Relaxed structures from a DFT study of one Cr atom on free-standing graphene with a divacancy

They can include metastable forms and reference structures, such as a clean host or a free molecule. Learned potentials proposed many of the starting structures, and made any amorphous part.

A slab (C70Cr), relaxed in r2SCAN+rVV10:
71
Lattice="14.7285 0 0 -7.3642 12.7552 0 0 0 14" pbc="T T F"
C 9.216 0.346 6.614
C 4.281 0.369 6.641
C 6.75 0.355 6.598
C 4.307 1.783 6.62
C 6.765 1.771 6.589
C 9.225 1.759 6.611
C 3.096 2.511 6.637
C 5.54 2.484 6.587
C 7.997 2.47 6.588
C 10.467 2.459 6.632
C -1.824 3.893 6.634
C 0.624 3.938 6.633
C 3.084 3.922 6.595
C 5.536 3.895 6.567
C 7.993 3.888 6.577
C 10.453 3.885 6.606
C -0.611 4.623 6.613
C 1.852 4.633 6.593
C 4.306 4.612 6.563
C 6.766 4.597 6.563
C 9.223 4.593 6.584
C 11.672 4.6 6.605
C -3.069 6.024 6.588
C -0.621 6.041 6.579
C 1.839 6.037 6.561
C 4.295 6.023 6.552
C 6.758 6.013 6.565
C 9.212 6.011 6.581
C -1.851 6.745 6.58
C 0.603 6.743 6.564
C 3.066 6.732 6.552
C 5.522 6.719 6.562
C 7.983 6.715 6.581
C 10.431 6.732 6.589
C 3.055 8.143 6.564
C 5.509 8.123 6.595
C 7.973 8.133 6.616
C -4.311 8.155 6.606
C -1.862 8.162 6.583
C 0.596 8.159 6.563
C 4.278 8.834 6.596
C 6.737 8.817 6.636
C -3.092 8.87 6.606
C -0.632 8.868 6.577
C 1.826 8.86 6.568
C 9.185 8.863 6.636
C 4.265 10.244 6.639
C -3.106 10.296 6.632
C -0.636 10.286 6.588
C 1.822 10.272 6.587
C -1.864 10.997 6.611
C 0.597 10.985 6.589
C 3.054 10.972 6.622
C -1.854 12.41 6.613
C 0.612 12.4 6.598
C 3.08 12.387 6.642
C 11.697 0.322 6.706
C 1.878 1.815 6.713
C 11.692 1.752 6.69
C 0.63 2.535 6.711
C 12.933 2.463 6.7
C 6.731 10.22 6.715
C -5.572 10.292 6.703
C 5.483 10.941 6.716
C -4.331 11.003 6.69
C -4.335 12.433 6.704
C 1.835 0.426 6.795
C -0.551 1.804 6.793
C 7.912 10.952 6.797
C 5.527 12.33 6.798
Cr 0 0.002 7.448
